Relaxed structures: ZrTaIr6

One point defect at a time was put into ZrTaIr6: Zr-on-Ta antisite; Ir vacancy (site 1 of 2). The perfect cell has 32 atoms. Its lattice was held, and the atoms relaxed.

ZrTaIr6 (P4/mmm), relaxed in PBEsol (VASP):
{"group": "P4/mmm", "cell": {"a": 5.534, "c": 3.904}, "sites": [["Ir", "2f", 0, 0.5, 0], ["Ir", "4k", 0.2544, 0.2544, 0.5], ["Ta", "1c", 0.5, 0.5, 0], ["Zr", "1a", 0, 0, 0]]}

ZrTaIr6 (P4/mmm), relaxed in LDA (our DFT code):
{"group": "P4/mmm", "cell": {"a": 5.5, "c": 3.881}, "sites": [["Ir", "2f", 0, 0.5, 0], ["Ir", "4k", 0.2544, 0.2544, 0.5], ["Ta", "1c", 0.5, 0.5, 0], ["Zr", "1a", 0, 0, 0]]}

ZrTaIr6 (P4/mmm), relaxed in r2SCAN+SOC (our DFT code):
{"group": "P4/mmm", "cell": {"a": 5.558, "c": 3.919}, "sites": [["Ir", "2f", 0, 0.5, 0], ["Ir", "4k", 0.2549, 0.2549, 0.5], ["Ta", "1c", 0.5, 0.5, 0], ["Zr", "1a", 0, 0, 0]]}

A neutral Zr-on-Ta antisite in ZrTaIr6 (P4/mmm), 32-atom cell, relaxed in r2SCAN (our DFT code):
{"group": "I4/mmm", "cell": {"a": 7.859, "c": 15.679}, "sites": [["Ir", "8f", 0.25, 0.25, 0.25], ["Ir", "8h", 0.2468, 0.2468, 0.5], ["Ir", "16n", 0, 0.2448, 0.3746], ["Ir", "16n", 0, 0.2481, 0.1263], ["Ta", "2b", 0, 0, 0.5], ["Ta", "4e", 0, 0, 0.2489], ["Zr", "2a", 0, 0, 0], ["Zr", "4c", 0, 0.5, 0], ["Zr", "4d", 0, 0.5, 0.25]]}

A neutral Zr-on-Ta antisite in ZrTaIr6 (P4/mmm), 32-atom cell, relaxed in PBEsol (VASP):
{"group": "I4/mmm", "cell": {"a": 7.826, "c": 15.614}, "sites": [["Ir", "8f", 0.25, 0.25, 0.25], ["Ir", "8h", 0.2472, 0.2472, 0.5], ["Ir", "16n", 0, 0.2452, 0.3746], ["Ir", "16n", 0, 0.2482, 0.1262], ["Ta", "2b", 0, 0, 0.5], ["Ta", "4e", 0, 0, 0.2489], ["Zr", "2a", 0, 0, 0], ["Zr", "4c", 0, 0.5, 0], ["Zr", "4d", 0, 0.5, 0.25]]}

A neutral Zr-on-Ta antisite in ZrTaIr6 (P4/mmm), 32-atom cell, relaxed in LDA (our DFT code):
{"group": "I4/mmm", "cell": {"a": 7.778, "c": 15.525}, "sites": [["Ir", "8f", 0.25, 0.25, 0.25], ["Ir", "8h", 0.2472, 0.2472, 0.5], ["Ir", "16n", 0, 0.2452, 0.3746], ["Ir", "16n", 0, 0.2482, 0.1262], ["Ta", "2b", 0, 0, 0.5], ["Ta", "4e", 0, 0, 0.2489], ["Zr", "2a", 0, 0, 0], ["Zr", "4c", 0, 0.5, 0], ["Zr", "4d", 0, 0.5, 0.25]]}

A neutral Zr-on-Ta antisite in ZrTaIr6 (P4/mmm), 32-atom cell, relaxed in r2SCAN+SOC (our DFT code):
{"group": "I4/mmm", "cell": {"a": 7.86, "c": 15.677}, "sites": [["Ir", "8f", 0.25, 0.25, 0.25], ["Ir", "8h", 0.2468, 0.2468, 0.5], ["Ir", "16n", 0, 0.2447, 0.3746], ["Ir", "16n", 0, 0.248, 0.1264], ["Ta", "2b", 0, 0, 0.5], ["Ta", "4e", 0, 0, 0.2489], ["Zr", "2a", 0, 0, 0], ["Zr", "4c", 0, 0.5, 0], ["Zr", "4d", 0, 0.5, 0.25]]}

A neutral Ir vacancy (site 1 of 2) in ZrTaIr6 (P4/mmm), 32-atom cell, relaxed in r2SCAN (our DFT code):
{"group": "Fmmm", "cell": {"a": 11.114, "b": 11.114, "c": 15.679}, "sites": [["Ir", "4b", 0, 0, 0.5], ["Ir", "8e", 0.25, 0.25, 0], ["Ir", "8f", 0.25, 0.25, 0.25], ["Ir", "8i", 0, 0, 0.2484], ["Ir", "32p", 0.1211, 0.1273, 0.1255], ["Ir", "32p", 0.1227, 0.1268, 0.3753], ["Ta", "8c", 0, 0.25, 0.25], ["Ta", "8h", 0, 0.2486, 0], ["Zr", "8d", 0.25, 0, 0.25], ["Zr", "8g", 0.2427, 0, 0]]}

A neutral Ir vacancy (site 1 of 2) in ZrTaIr6 (P4/mmm), 32-atom cell, relaxed in PBEsol (VASP):
{"group": "Fmmm", "cell": {"a": 11.067, "b": 11.067, "c": 15.614}, "sites": [["Ir", "4b", 0, 0, 0.5], ["Ir", "8e", 0.25, 0.25, 0], ["Ir", "8f", 0.25, 0.25, 0.25], ["Ir", "8i", 0, 0, 0.2486], ["Ir", "32p", 0.1215, 0.1269, 0.1256], ["Ir", "32p", 0.1229, 0.1266, 0.3755], ["Ta", "8c", 0, 0.25, 0.25], ["Ta", "8h", 0, 0.2479, 0], ["Zr", "8d", 0.25, 0, 0.25], ["Zr", "8g", 0.2425, 0, 0]]}

A neutral Ir vacancy (site 1 of 2) in ZrTaIr6 (P4/mmm), 32-atom cell, relaxed in LDA (our DFT code):
{"group": "Fmmm", "cell": {"a": 11.0, "b": 11.0, "c": 15.525}, "sites": [["Ir", "4b", 0, 0, 0.5], ["Ir", "8e", 0.25, 0.25, 0], ["Ir", "8f", 0.25, 0.25, 0.25], ["Ir", "8i", 0, 0, 0.2486], ["Ir", "32p", 0.1216, 0.1269, 0.1256], ["Ir", "32p", 0.1228, 0.1267, 0.3755], ["Ta", "8c", 0, 0.25, 0.25], ["Ta", "8h", 0, 0.2478, 0], ["Zr", "8d", 0.25, 0, 0.25], ["Zr", "8g", 0.2424, 0, 0]]}

A neutral Ir vacancy (site 1 of 2) in ZrTaIr6 (P4/mmm), 32-atom cell, relaxed in r2SCAN+SOC (our DFT code):
{"group": "Fmmm", "cell": {"a": 11.115, "b": 11.115, "c": 15.677}, "sites": [["Ir", "4b", 0, 0, 0.5], ["Ir", "8e", 0.25, 0.25, 0], ["Ir", "8f", 0.25, 0.25, 0.25], ["Ir", "8i", 0, 0, 0.2486], ["Ir", "32p", 0.1211, 0.1272, 0.1256], ["Ir", "32p", 0.1227, 0.1269, 0.3754], ["Ta", "8c", 0, 0.25, 0.25], ["Ta", "8h", 0, 0.2486, 0], ["Zr", "8d", 0.25, 0, 0.25], ["Zr", "8g", 0.2426, 0, 0]]}
